Relaxed structures: amorphous SiO2/HfO2 with an oxide layer of 75% Be and 25% Ba

Each slab has the added oxide between SiO2 below and HfO2 above. Learned potentials melted, quenched and relaxed it. DFT then relaxed only its middle, for up to 12 steps.

A slab (Ba2Be6Hf24O104Si24), relaxed in r2SCAN:
160
Lattice="10.5 0 0 0 10.5 0 0 0 28" pbc="T T F"
O 5.676 0.878 5.033
O 5.989 3.707 5.165
O 4.788 8.552 5.249
O 7.83 5.786 5.44
O 5.156 6.067 5.795
Si 5.959 2.256 5.915
Si 6.423 5.077 5.941
O -0.001 6.681 5.888
O 2.629 6.923 5.927
Si 5.198 10.013 5.852
Si 4.192 7.309 6.155
O 2.158 2.069 6.309
O 1.403 4.589 6.304
Si 8.938 6.659 6.295
O 8.448 8.192 6.288
O 8.978 0.225 6.523
O 7.445 2.252 6.538
O 3.774 10.405 6.521
Si 1.363 6.176 6.628
O 10.113 2.678 6.831
O 6.44 9.789 6.873
O 4.737 2.256 7.015
Si 1.163 3.161 6.991
Si 3.377 1.341 7.105
Si 8.837 1.728 7.136
Si 8.029 9.513 7.081
O 6.666 4.734 7.535
O 8.926 6.031 7.806
O 4.245 7.67 7.753
O 1.363 6.406 8.256
O 6.693 7.176 8.376
O 1.645 3.34 8.547
Si 7.486 5.762 8.489
O 2.813 1.052 8.602
O 8.643 1.626 8.743
O 8.263 9.516 8.691
Si 5.213 7.354 8.993
Si 2.013 2.124 9.517
Si 0.663 6.689 9.71
O 10.36 8.149 9.779
O 7.743 5.034 9.888
O 4.387 6.255 9.882
O 0.664 1.377 9.971
Si 9.031 9.105 10.031
Si 9.544 1.548 10.094
O 10.274 5.437 10.234
O 5.562 8.4 10.241
O 9.316 0.056 10.739
O 1.905 6.832 10.728
O 2.813 2.672 10.758
O 9.258 2.975 10.793
Si 9.011 4.587 10.828
O 8.063 8.261 10.959
Si 3.425 6.43 11.215
Si 6.554 8.032 11.504
O 3.443 4.975 11.943
O 6.582 6.487 12.028
Si 2.786 3.486 12.175
O 3.689 7.61 12.29
O 8.675 4.933 12.355
Ba 1.479 10.014 12.498
O 1.339 3.805 12.792
O 6.34 8.881 12.883
O 3.594 2.506 13.133
Si 7.723 6.008 13.145
O 10.401 1.699 13.35
O 8.653 10.156 13.395
O 8.677 7.318 13.453
Be 7.761 8.958 13.722
O 3.583 10.273 13.744
Be 0.539 3.016 13.857
Hf 4.555 8.406 14.063
Si 9.471 0.722 14.237
O 7.177 5.431 14.521
Ba 2.268 5.742 14.573
O 4.83 6.524 14.589
O 6.021 1.651 14.705
Hf 4.087 1.478 14.758
Be 8.995 7.633 14.932
O 0.16 10.348 15.008
O 8.605 1.52 15.346
O 0.662 3.502 15.328
Be 5.895 5.724 15.303
O 7.777 8.51 15.309
O 2.966 8.188 15.384
O 3.77 3.284 15.651
O 10.319 7.803 15.667
O 5.356 9.266 15.776
Si 7.108 1.857 15.866
Si 0.019 9.306 16.245
O 3.325 0.635 16.645
O 7.072 3.224 16.663
O 5.523 5.471 16.9
O 6.72 0.632 16.979
Hf 3.677 9.09 16.956
O 2.218 5.198 17.123
Hf 7.073 9.039 17.067
O 1.367 9.537 17.127
Hf 0.667 3.644 17.25
O 9.245 9.76 17.216
Hf 4.068 4.013 17.394
O 9.312 4.462 17.51
O 0.236 1.764 17.877
Be 7.917 3.601 17.927
O 7.805 7.28 18.03
O 5.399 8.176 18.022
O 2.441 2.866 18.195
Hf 2.268 0.946 18.445
O 2.724 8.126 18.539
Be 1.169 8.751 18.518
O 5.076 2.83 18.566
Hf 5.961 6.349 18.638
O 0.329 7.412 18.635
Hf 9.292 6.073 18.741
Hf 9.281 0.685 18.762
Hf 6.012 1.217 18.848
O 7.959 2.217 18.823
Hf 2.139 6.273 18.824
O 4.106 0.095 19.079
O 4.071 5.404 19.147
O 7.496 4.967 19.206
O 7.513 10.105 19.217
O 0.594 4.915 19.258
O 0.66 10.128 19.32
O 2.33 0.939 20.888
O 5.83 0.942 20.888
O 9.322 0.944 20.889
O 2.331 6.189 20.887
O 5.829 6.192 20.887
O 9.322 6.193 20.887
O 2.335 3.663 21.079
O 5.835 3.665 21.084
O 9.334 3.667 21.085
O 2.335 8.913 21.08
O 5.835 8.916 21.085
O 9.333 8.918 21.085
Hf 0.584 4.779 21.371
Hf 4.084 4.78 21.371
Hf 7.583 4.783 21.374
Hf 0.585 10.029 21.372
Hf 4.086 10.03 21.373
Hf 7.583 10.033 21.376
Hf 2.335 2.194 22.471
Hf 5.834 2.195 22.474
Hf 9.333 2.197 22.474
Hf 2.335 7.443 22.47
Hf 5.835 7.443 22.473
Hf 9.333 7.446 22.473
O 0.581 0.9 22.841
O 4.085 0.9 22.844
O 7.58 0.903 22.849
O 4.084 6.149 22.843
O 0.581 6.15 22.839
O 7.579 6.153 22.846
O 0.587 3.341 22.898
O 4.082 3.342 22.898
O 7.585 3.345 22.9
O 0.587 8.591 22.897
O 4.084 8.591 22.899
O 7.586 8.594 22.9

A slab (Ba2Be6Hf24O104Si24), relaxed in r2SCAN:
160
Lattice="10.5 0 0 0 10.5 0 0 0 28" pbc="T T F"
O 1.223 1.496 5.34
O 0.797 4.043 5.333
O 8.543 4.627 5.309
O 10.306 6.548 5.331
O 3.434 2.932 5.625
O 5.775 4.204 5.57
O 0.224 9.252 5.669
Si 10.056 5 5.814
Si 1.808 2.898 5.949
Si 1.114 0.074 6.122
Si 7.151 4.893 6.133
O 6.842 6.506 6.165
O 2.092 7.518 6.162
Si 0.482 7.724 6.213
O 2.669 10.062 6.175
Si 4.738 3.371 6.527
O 4.549 8.046 6.471
Si 3.081 8.616 6.809
Si 5.918 7.465 7.102
O 5.706 2.26 7.298
O 10.038 4.964 7.445
O 0.391 0.531 7.49
O 1.788 3.089 7.587
O 7.397 4.171 7.58
O 6.677 8.809 7.584
O 8.363 1.619 7.675
O 4.088 4.281 7.724
O 0.072 7.45 7.789
Si 7.131 2.637 8.065
Si 9.507 0.617 8.297
O 1.87 5.605 8.449
O 5.611 6.534 8.395
O 2.691 8.867 8.375
O 8.942 9.605 8.402
Si 2.647 4.184 8.459
Si 0.286 5.98 8.47
Si 7.537 9.067 8.93
O 9.88 1.238 9.712
O 6.956 2.625 9.685
Si 6.467 6.438 9.809
O 7.541 7.695 9.793
Si 3.029 9.421 9.843
O 4.501 10.081 9.845
O 10.099 5.967 9.909
O 2.642 3.623 9.976
O 7.033 10.152 10
O 7.51 5.249 10.145
O 1.933 10.447 10.419
Si 9.009 5.166 10.822
O 3.139 8.167 10.825
O 9.53 3.634 10.861
Si 5.68 10.232 10.933
O 5.358 6.565 10.967
Si 9.717 2.042 11.084
Si 6.899 2.27 11.283
O 2.898 5.772 11.43
O 5.697 1.224 11.501
Si 2.793 4.175 11.489
Si 3.905 6.994 11.577
O 8.307 1.554 11.744
O 0.485 1.598 11.948
Si 1.551 0.343 11.968
O 4.106 3.555 12.111
O 5.813 9.141 12.101
O 8.993 5.909 12.238
O 6.622 3.45 12.358
Ba 8.686 8.702 12.376
O 1.526 3.922 12.466
O 0.751 9.622 12.648
O 2.846 0.74 12.827
O 4.066 7.444 13.132
Si 5.237 3.462 13.272
Be 5.036 8.721 13.389
Be 9.2 5.722 13.732
Si 1.387 4.173 14.048
O 4.985 2.139 14.127
O 5.194 4.782 14.207
Be 0.637 9.768 14.196
O 10.356 4.796 14.341
O 4.79 9.718 14.517
O 2.322 5.381 14.636
O 9.685 9.393 14.565
Hf 3.6 0.792 14.692
O 8.512 6.735 14.67
O 1.812 2.933 15.017
Hf 4.129 6.312 14.956
O 5.836 7.417 15.018
O 1.802 10.115 15.149
Be 7.15 6.661 15.561
Be 0.095 5.399 15.77
Hf 9.324 8.228 16.059
O 0.217 6.829 16.276
O 3.548 7.811 16.405
Hf 5.524 8.987 16.494
O 4.196 2.666 16.625
O 7.007 5.442 16.629
O 6.807 10.458 16.557
O 7.454 7.916 16.7
O 3.824 10.492 16.704
Hf 2.49 3.832 16.835
O 4.03 5.265 16.793
O 0.49 4.515 16.935
Hf 2.09 9.278 17.08
O 0.067 9.489 17.164
O 7.549 2.626 17.306
Hf 5.882 3.741 17.302
O 2.131 2.431 18.115
Ba 10.098 2.36 18.228
O 5.477 7.646 18.192
Hf 7.033 0.913 18.273
Hf 3.805 1.267 18.348
Hf 0.317 6.188 18.332
Hf 7.317 6.54 18.331
Hf 3.73 6.623 18.34
O 1.916 7.612 18.347
O 9.282 7.722 18.385
Be 9.709 9.229 18.417
O 5.508 2.363 18.741
O 2.167 5.124 18.744
O 5.664 5.132 18.828
O 9.023 5.199 18.816
O 2.269 10.321 18.765
O 5.402 10.311 18.806
O 8.828 10.417 18.823
O 0.259 1.113 20.464
O 3.765 1.11 20.459
O 7.27 1.11 20.459
O 0.268 6.366 20.473
O 3.774 6.365 20.464
O 7.269 6.363 20.468
O 3.769 3.837 20.65
O 0.266 3.839 20.662
O 7.268 3.835 20.659
O 0.264 9.085 20.665
O 3.765 9.085 20.658
O 7.268 9.082 20.66
Hf 2.019 4.955 20.948
Hf 5.519 4.954 20.947
Hf 2.015 10.202 20.947
Hf 5.517 10.199 20.942
Hf 9.015 10.202 20.948
Hf 9.016 4.955 20.954
Hf 0.265 2.367 22.049
Hf 3.767 2.367 22.041
Hf 7.266 2.362 22.045
Hf 0.266 7.618 22.058
Hf 3.768 7.616 22.051
Hf 7.266 7.615 22.055
O 2.014 1.075 22.415
O 5.517 1.071 22.411
O 9.012 1.072 22.422
O 2.025 6.324 22.423
O 5.518 6.321 22.424
O 9.016 6.323 22.43
O 2.02 3.515 22.471
O 5.514 3.513 22.471
O 9.014 3.514 22.479
O 2.016 8.767 22.479
O 5.516 8.764 22.474
O 9.014 8.766 22.483

A slab (Ba2Be6Hf24O104Si24), relaxed in r2SCAN:
160
Lattice="10.5 0 0 0 10.5 0 0 0 28" pbc="T T F"
O 5.078 5.465 5.215
O 4.267 8.167 5.161
O 4.216 2.88 5.29
O 3.462 0.288 5.404
O 9.48 2.924 5.601
O 1.594 2.156 5.683
O 6.843 3.628 5.654
Si 5.203 6.975 5.84
O 1.657 8.867 5.8
Si 5.261 3.991 5.915
O 6.788 7.422 5.943
Si 3.259 9.254 5.911
O 10.28 0.239 6.037
Si 3.172 1.799 5.96
O 8.656 5.58 6.124
Si 0.085 1.847 6.233
Si 8.335 3.964 6.228
O 9.494 8.159 6.173
Si 0.212 9.227 6.524
Si 8.275 7.118 6.604
O 4.516 6.729 7.28
O 4.916 3.97 7.527
O 3.715 9.208 7.482
O 3.427 1.845 7.571
O 0.013 2.103 7.834
O 8.313 3.641 7.809
O 0.502 9.185 8.142
O 8.092 7.309 8.225
Si 3.869 7.798 8.28
Si 4.4 2.756 8.5
Si 9.313 2.744 8.702
O 2.362 7.375 8.708
O 5.733 1.923 8.895
Si 1.077 8.148 9.232
O 8.358 1.552 9.361
O 10.465 6.972 9.391
O 4.856 8.063 9.515
Si 8.891 7.303 9.628
O 3.606 3.127 9.877
O 9.902 3.576 9.925
Si 6.848 1.656 10.022
O 8.495 5.905 10.53
O 8.707 8.592 10.519
O 1.573 8.832 10.626
O 6.335 0.273 10.679
Be 9.638 4.788 10.741
Si 5.004 7.585 11.042
O 6.087 6.406 11.133
O 7.02 2.774 11.178
O 2.243 4.768 11.329
Si 3.387 3.613 11.439
O 3.531 7.11 11.495
O 3.899 0.227 11.924
Si 7.501 6.208 11.889
Si 2.191 7.938 11.856
Be 6.248 3.772 12.027
O 5.536 8.727 12.024
Si 5.517 10.356 12.02
O 4.78 4.021 12.072
Be 8.698 8.675 12.057
O 10.213 4.694 12.157
O 1.008 6.925 12.207
Ba 9.54 2.102 12.299
Si 1.174 5.325 12.411
O 2.632 2.609 12.549
O 7.311 4.823 12.744
O 8.148 7.384 12.713
O 1.028 0.26 12.807
O 9.011 9.946 12.955
Si 2.625 10.445 12.955
O 2.607 8.821 13.146
O 6.388 0.326 13.269
Be 7.636 10.105 13.776
Be 10.363 10.192 13.79
O 1.628 5.099 13.929
Si 2.686 2.317 14.171
O 3.104 0.726 14.3
O 1.197 2.486 14.857
O 3.788 3.175 14.928
Hf 7.612 4.913 14.89
O 6.537 6.699 14.982
O 6.391 3.309 15.078
O 9.1 3.388 15.061
O 7.672 9.322 15.059
O 10.333 0.037 15.291
Hf 0.418 4.479 15.405
O 9.419 5.899 15.394
Si 6.694 8.193 15.629
Ba 3.813 6.39 15.742
Be 0.804 1.17 15.874
Si 5.045 2.979 15.962
O 5.226 8.742 16.085
O 1.876 5.06 16.593
O 2.179 0.815 16.723
O 5.011 1.506 16.708
O 4.924 4.287 16.917
O 2.578 8.451 16.908
O 7.754 1.102 16.962
O 7.596 4.787 16.984
O 7.568 7.949 17.025
O 10.121 8.143 17.044
Hf 3.765 10.043 17.043
Hf 8.717 2.867 17.086
Hf 9.166 9.964 17.123
O 10.361 1.679 17.202
O 10.138 4.365 17.49
Hf 9.118 6.391 17.475
O 5.288 6.554 18.37
Hf 1.262 8.209 18.436
Hf 1.372 1.157 18.54
Hf 6.348 1.246 18.521
Hf 6.15 4.712 18.535
Hf 1.437 4.896 18.54
O 5.244 9.954 18.482
Hf 6.336 8.185 18.646
O 0.102 10.013 18.566
O 0.098 6.481 18.802
O 7.932 2.917 18.932
O 2.164 2.997 18.937
O 7.854 9.878 18.906
O 2.667 10.054 18.94
O 5.407 2.899 18.99
O 2.564 6.509 18.991
O 7.803 6.468 19.04
O 1.418 1.22 20.639
O 6.668 1.217 20.64
O 1.418 4.718 20.641
O 6.666 4.719 20.641
O 1.418 8.219 20.639
O 6.668 8.215 20.639
O 3.946 1.219 20.84
O 9.198 1.216 20.839
O 3.946 4.722 20.839
O 9.196 4.713 20.84
O 3.947 8.219 20.837
O 9.197 8.216 20.837
Hf 2.835 2.97 21.124
Hf 8.085 2.965 21.125
Hf 2.835 6.471 21.124
Hf 8.086 6.465 21.124
Hf 2.835 9.968 21.124
Hf 8.086 9.967 21.124
Hf 0.174 1.214 22.227
Hf 5.421 1.217 22.226
Hf 0.172 4.713 22.227
Hf 5.42 4.719 22.228
Hf 0.171 8.215 22.226
Hf 5.423 8.217 22.226
O 1.469 2.966 22.597
O 6.716 2.966 22.596
O 1.469 6.469 22.598
O 6.72 6.47 22.599
O 9.529 6.465 22.649
O 1.469 9.966 22.597
O 6.718 9.97 22.596
O 4.275 2.971 22.652
O 9.528 2.964 22.652
O 4.278 6.471 22.651
O 4.277 9.967 22.651
O 9.528 9.965 22.651

A slab (Ba2Be6Hf24O104Si24), relaxed in r2SCAN:
160
Lattice="10.5 0 0 0 10.5 0 0 0 28" pbc="T T F"
O 6.141 0.869 5.193
O 4.824 8.987 5.314
O 6.362 3.542 5.42
O 5.346 5.989 5.371
O 8.602 1.873 5.48
O 3.577 0.885 5.813
Si 7.016 2.098 5.82
Si 4.957 0.007 5.921
O 10.083 3.88 5.943
O 0.947 1.643 5.954
O 1.465 5.712 6.047
O 9.335 6.486 6.004
Si 5.143 7.518 5.981
Si 9.977 2.309 6.289
Si 5.979 4.816 6.349
Si 10.425 5.354 6.499
O 6.708 7.78 6.461
Si 2.174 0.802 6.634
O 1.809 9.721 6.606
O 3.753 7.246 6.844
Si 7.979 6.825 6.879
O 7.331 5.355 7.069
Si 2.366 6.455 7.198
O 6.782 2.084 7.432
O 5.356 10.391 7.519
O 5.014 4.557 7.63
O 1.222 7.476 7.743
O 9.706 1.882 7.835
Si 1.21 9.049 7.953
O 10.347 5.186 8.115
O 2.41 1.189 8.23
O 8.545 7.534 8.199
O 10.334 9.829 8.228
Si 6.513 0.741 8.29
O 2.702 5.34 8.325
O 7.905 10.429 8.308
Si 9.359 0.531 8.669
Si 4.13 4.897 8.946
O 2.106 9.461 9.29
O 4.038 3.378 9.576
Si 2.361 0.52 9.686
O 6.023 1.368 9.687
Si 10.189 4.886 9.687
Si 8.863 7.371 9.793
O 4.625 5.939 10.055
O 9.273 0.903 10.232
O 10.058 3.382 10.24
O 8.867 5.753 10.162
Si 4.729 2.113 10.335
O 10.383 7.833 10.256
O 3.709 0.849 10.493
O 1.242 1.264 10.573
O 0.916 5.476 10.577
O 7.729 8.186 10.589
Si 10.317 1.919 10.942
O 2.595 7.419 10.983
Si 1.026 7.015 11.149
Si 4.09 6.842 11.314
O 5.133 8.094 11.394
O 5.13 2.701 11.753
Si 6.713 8.264 11.862
O 10.135 2.091 12.513
O 6.645 9.768 12.496
O 4.106 6.074 12.731
O 0.606 6.994 12.68
O 6.911 4.467 12.819
O 7.077 7.135 12.913
Si 6.077 3.099 12.986
Ba 9.528 4.71 13.07
O 7.12 1.875 13.166
Si 7.325 0.302 13.593
Be 6.596 5.842 13.555
O 8.878 0.026 13.7
Be 9.884 1.118 13.695
O 2.163 2.977 14.079
Be 3.397 6.081 14.09
O 5.019 3.307 14.21
Be 1.027 6.913 14.177
Ba 4.277 9.183 14.19
Be 3.495 3.616 14.378
O 2.491 7.149 14.636
O 6.441 0.105 14.932
O 0.159 1.359 15.029
O 6.294 5.719 15.038
O 10.451 6.126 14.964
O 2.802 0.587 15.077
Si 1.737 1.809 15.08
O 3.589 4.969 15.184
Be 5.249 4.553 15.273
O 1.853 2.292 16.663
O 5.573 4.137 16.701
O 4.664 9.649 16.709
O 8.175 1.892 16.832
O 8.215 7.249 16.821
O 8.411 9.899 16.778
Hf 6.55 0.5 16.941
Hf 10.007 6.221 16.876
O 1.279 7.441 16.926
O 4.859 1.695 16.98
Hf 2.829 6.073 17.008
O 4.745 6.874 16.983
Hf 9.902 0.641 17.114
O 1.239 10.243 17.074
Hf 3.187 0.518 17.208
O 8.61 4.731 17.173
Hf 6.675 5.829 17.166
O 0.972 4.899 17.436
O 3.29 4.429 18.214
Hf 4.958 3.209 18.352
Hf 8.168 3.187 18.387
Hf 1.576 3.284 18.401
Hf 4.784 8.396 18.368
Hf 8.276 8.565 18.381
Hf 1.243 8.708 18.471
O 6.499 9.648 18.468
O 10.149 2.212 18.621
O 3.106 9.638 18.707
O 9.951 9.819 18.73
O 6.606 1.86 18.843
O 6.608 4.462 18.812
O 2.993 7.12 18.829
O 6.576 7.158 18.84
O 10.02 7.208 18.814
O 3.089 1.902 18.872
O 1.329 3.063 20.515
O 4.822 3.065 20.513
O 8.33 3.062 20.512
O 1.327 8.312 20.51
O 4.822 8.315 20.51
O 8.33 8.313 20.508
O 1.332 0.536 20.705
O 4.83 0.54 20.704
O 8.332 0.538 20.706
O 1.333 5.785 20.706
O 4.83 5.788 20.705
O 8.332 5.787 20.7
Hf 3.08 1.657 20.998
Hf 6.582 1.655 20.996
Hf 10.082 1.654 20.998
Hf 3.08 6.906 20.996
Hf 6.582 6.904 20.991
Hf 10.083 6.903 20.993
Hf 1.332 4.319 22.099
Hf 4.83 4.322 22.096
Hf 8.333 4.321 22.093
Hf 1.331 9.568 22.095
Hf 4.83 9.571 22.094
Hf 8.332 9.567 22.093
O 3.082 0.221 22.524
O 6.581 0.219 22.523
O 10.082 0.217 22.524
O 3.08 3.029 22.47
O 6.58 3.03 22.464
O 10.082 3.027 22.468
O 3.083 5.472 22.526
O 6.584 5.47 22.52
O 10.08 5.47 22.522
O 3.078 8.279 22.466
O 6.581 8.278 22.459
O 10.08 8.276 22.462

A slab (Ba2Be6Hf24O104Si24), relaxed in r2SCAN:
160
Lattice="10.5 0 0 0 10.5 0 0 0 28" pbc="T T F"
O 1.266 4.502 5.155
O 9.204 5.132 5.332
O 0.423 7.21 5.263
O 2.024 1.841 5.48
O 6.231 4.824 5.519
O 1.295 9.807 5.548
O 7.524 7.031 5.588
Si 0.225 5.643 5.719
O 9.134 9.117 5.703
O 6.347 9.361 5.669
O 3.734 3.728 5.864
Si 7.704 5.474 5.926
Si 2.143 3.384 5.984
Si 0.193 8.676 5.988
Si 7.675 8.526 6.15
O 3.873 10.435 6.072
Si 2.305 0.413 6.214
Si 4.957 4.532 6.548
Si 5.14 9.681 6.745
O 4.251 5.845 7.186
O 0.579 5.734 7.313
O 1.551 3.405 7.525
O 7.866 5.01 7.475
O 4.654 8.32 7.484
O 0.396 8.59 7.58
O 2.048 0.667 7.797
O 5.615 3.677 7.765
O 7.579 8.41 7.775
O 5.914 10.472 7.946
O 7.849 2.363 8.214
Si 7.139 3.821 8.294
Si 4.088 7.032 8.274
Si 1.022 4.642 8.437
O 2.556 7.418 8.624
Si 7.001 9.549 8.77
Si 1.189 8.236 8.928
O 8.303 10.371 9.092
O 10.115 1.456 9.164
Si 8.52 1.421 9.337
Si 2.408 0.431 9.35
O 0.008 3.923 9.476
O 2.27 4.951 9.51
O 4.957 6.692 9.536
O 1.531 9.611 9.748
O 7.076 4.516 9.772
O 3.886 0.054 9.927
O 0.317 7.395 10.013
O 1.914 1.77 10.111
Si 0.425 2.456 10.118
O 6.232 9.237 10.155
O 8.012 1.872 10.8
Si 4.931 9.804 10.955
Si 7.406 5.341 11.128
O 8.832 6.111 11.059
Si 4.767 6.89 11.113
Si 2.362 4.924 11.172
Si 10.337 6.628 11.402
O 4.287 8.395 11.514
O 10.383 2.385 11.623
O 3.583 5.922 11.642
O 6.22 6.425 11.637
O 0.908 5.419 11.657
O 2.69 3.527 11.906
Si 8.989 1.612 12.108
O 5.252 0.254 12.196
O 7.319 4.315 12.319
O 9.206 0.102 12.433
Ba 1.065 10.129 12.497
O 10.453 7.462 12.762
O 8.557 2.445 13.439
Si 2.744 2.865 13.462
Be 8.13 3.936 13.496
O 4.321 2.276 13.613
Si 5.095 0.819 13.745
O 1.726 1.71 13.768
Be 0.699 7.254 14.121
Ba 5.367 4.931 14.152
O 2.755 4.193 14.398
O 1.556 8.533 14.427
O 6.504 1.08 14.467
Be 7.821 1.797 14.644
O 4.201 10.221 14.562
O 7.866 4.582 14.812
O 0.87 6.14 15.22
O 3.97 6.902 15.272
Be 2.043 5.111 15.358
Hf 3.15 8.716 15.411
Be 8.564 3.85 15.91
O 8.431 2.275 16.012
O 6.056 7.518 16.749
O 2.387 5.009 16.935
O 2.512 10.125 16.919
O 9.21 4.806 16.993
O 9.382 7.466 17.044
O 2.481 2.177 17.13
O 5.894 5.051 17.07
O 2.402 7.575 17.131
O 9.496 10.473 17.063
O 5.815 2.258 17.154
Hf 0.801 0.934 17.348
Hf 0.641 6.478 17.326
Hf 4.313 6.474 17.296
Hf 7.487 1.012 17.442
Hf 7.627 6.478 17.407
O 5.894 10.2 17.384
Hf 4.207 1.081 17.558
Be 5.968 8.677 17.957
O 0.384 2.614 18.369
Hf 2.405 3.742 18.536
O 4.422 8.105 18.483
Hf 5.862 3.75 18.615
O 7.495 8.084 18.63
Hf 9.297 9.039 18.61
O 7.712 2.684 18.69
Hf 9.342 3.832 18.74
Hf 2.526 8.964 18.722
O 0.631 7.971 18.791
O 4.134 2.686 18.916
O 0.637 5.164 18.983
O 4.071 5.204 18.99
O 0.833 10.495 19.035
O 7.993 0.106 19.126
O 7.658 5.264 19.081
O 3.81 0.07 19.156
O 2.403 9.309 20.75
O 2.408 4.063 20.75
O 5.911 4.055 20.753
O 9.408 4.058 20.75
O 5.909 9.306 20.755
O 9.399 9.309 20.753
O 2.406 6.586 20.936
O 5.905 6.58 20.944
O 9.403 6.583 20.94
O 2.408 1.333 20.952
O 5.909 1.33 20.959
O 9.406 1.334 20.954
Hf 0.655 0.219 21.239
Hf 4.156 0.219 21.246
Hf 7.657 0.216 21.247
Hf 0.655 5.468 21.228
Hf 4.154 5.466 21.234
Hf 7.655 5.464 21.234
Hf 2.408 2.805 22.336
Hf 5.91 2.801 22.34
Hf 9.41 2.804 22.338
Hf 2.404 8.049 22.329
Hf 5.906 8.047 22.334
Hf 9.404 8.048 22.332
O 0.657 4.094 22.701
O 4.155 4.093 22.706
O 7.66 4.092 22.709
O 0.651 9.338 22.704
O 4.151 9.337 22.708
O 7.654 9.336 22.714
O 0.659 1.653 22.767
O 4.157 1.653 22.773
O 7.66 1.651 22.775
O 0.656 6.898 22.756
O 4.153 6.897 22.76
O 7.655 6.895 22.761

A slab (Ba2Be6Hf24O104Si24), relaxed in r2SCAN:
160
Lattice="10.5 0 0 0 10.5 0 0 0 28" pbc="T T F"
O 4.432 2.27 5.091
O 1.666 3.479 5.208
O 6.175 0.134 5.376
O 9.395 3.806 5.435
O 7.003 2.709 5.509
Si 5.783 1.675 5.818
Si 3.135 2.977 5.824
O 8.606 9.774 5.76
O 6.801 7.912 6.033
O 7.207 5.324 6.051
O 0.163 8.031 6.083
Si 0.353 3.848 6.159
Si 7.929 3.869 6.162
Si 7.053 9.508 6.202
O 0.58 0.2 6.316
O 3.737 4.37 6.389
O 2.503 6.864 6.536
Si 10.016 9.482 6.499
O 2.725 1.775 6.829
O 0.433 5.36 6.776
Si 6.63 6.561 6.938
Si 0.928 6.899 6.989
Si 3.577 5.791 7.135
O 5.041 6.431 7.226
Si 1.262 1.297 7.319
O 0.365 2.667 7.306
O 5.627 1.62 7.452
O 8.175 3.65 7.748
O 6.676 9.743 7.775
O 9.646 9.429 8.067
O 7.392 6.573 8.382
Si 6.426 0.661 8.51
O 0.65 7.372 8.544
O 2.892 5.455 8.566
O 1.536 0.612 8.748
O 7.923 1.244 8.773
Si 8.312 2.806 9.107
Si 10.167 8.444 9.26
O 9.796 2.956 9.744
O 5.499 0.55 9.822
Si 7.476 7.04 9.914
Si 3.182 4.758 10.041
O 7.163 3.236 10.14
O 2.012 3.577 10.082
O 4.785 4.378 10.136
O 8.964 7.725 10.082
Si 1.499 0.137 10.265
O 6.379 8.14 10.359
O 0.438 9.384 10.365
O 3.011 10.281 10.6
Si 0.623 2.984 10.7
O 7.157 5.722 10.784
Si 6.255 4.347 10.9
Si 4.459 0.367 11.069
O 0.86 1.393 11.091
O 2.917 5.657 11.35
Si 5.88 8.327 11.911
O 4.281 1.637 12.004
O 0.199 3.737 12.047
O 5.058 9.705 12.017
O 4.924 7.097 12.337
O 6.195 3.974 12.445
Ba 9.071 0.046 12.469
O 2.379 7.859 12.496
Si 3.386 6.597 12.599
O 7.193 8.533 12.802
O 1.057 10.112 13.165
Be 4.441 1.383 13.496
O 8.771 2.708 13.582
Si 10.301 3.304 13.587
Si 1.437 8.585 13.602
O 0.07 7.709 13.734
Be 1.696 0.89 13.767
O 0.838 2.131 14.036
O 3.358 5.891 14.057
Hf 6.91 3.564 14.245
O 5.77 1.754 14.276
Be 7.377 8.582 14.329
O 3.188 0.915 14.358
O 0.16 4.611 14.495
Hf 9.556 6.363 14.844
O 7.909 10.01 14.798
O 8.158 4.942 14.892
O 2.352 8.72 14.93
O 5.698 5.087 15.004
O 7.695 7.298 15.044
Be 4.462 5.947 15.127
Be 7.013 5.898 15.549
O 5.266 9.603 15.549
Ba 2.476 3.497 15.729
Hf 6.458 0.687 15.845
Be 8.942 10.037 15.946
Hf 3.37 10.061 15.948
O 10.242 9.322 16.045
O 7.207 2.703 16.357
O 4.251 6.486 16.652
O 9.79 6.633 16.75
O 2.015 0.802 16.869
O 8.284 0.482 17.047
O 4.846 1.103 17.062
O 6.989 5.78 17.15
O 1.719 6.059 17.405
Hf 0.331 8.286 17.522
O 2.515 8.531 17.495
Si 3.049 7 17.62
O 4.207 3.907 17.904
Hf 8.107 2.89 18.146
O 1.293 3.232 18.105
O 8.64 8.469 18.205
O 9.371 4.5 18.424
Hf 5.38 5.503 18.433
Hf 8.402 6.455 18.439
Hf 1.361 1.241 18.604
Hf 4.991 2.269 18.637
O 0.203 9.922 18.717
Hf 0.816 4.974 18.844
Hf 8.719 10.327 18.89
O 6.541 3.839 18.952
O 6.968 1.392 19.149
O 9.792 1.722 19.096
O 3.601 6.643 19.1
O 3.22 1.615 19.312
O 6.657 6.838 19.344
O 10.374 6.83 19.255
O 1.476 0.263 20.892
O 4.978 0.267 20.892
O 8.484 0.263 20.893
O 1.475 5.513 20.893
O 4.974 5.515 20.891
O 8.484 5.514 20.893
O 1.476 2.791 21.088
O 4.972 2.794 21.085
O 8.473 2.791 21.09
O 1.472 8.041 21.092
O 4.972 8.043 21.088
O 8.47 8.04 21.091
Hf 3.223 1.679 21.375
Hf 6.722 1.681 21.377
Hf 10.224 1.678 21.376
Hf 3.221 6.93 21.377
Hf 6.72 6.93 21.378
Hf 10.221 6.928 21.378
Hf 1.475 4.264 22.477
Hf 4.973 4.265 22.476
Hf 8.476 4.265 22.477
Hf 1.473 9.515 22.478
Hf 4.973 9.516 22.477
Hf 8.473 9.514 22.477
O 3.223 0.31 22.848
O 6.725 0.31 22.847
O 10.225 0.308 22.85
O 3.223 5.561 22.85
O 6.724 5.559 22.847
O 3.225 3.119 22.902
O 6.721 3.12 22.901
O 10.225 3.118 22.899
O 10.226 5.559 22.852
O 3.224 8.37 22.903
O 6.719 8.368 22.905
O 10.22 8.368 22.902
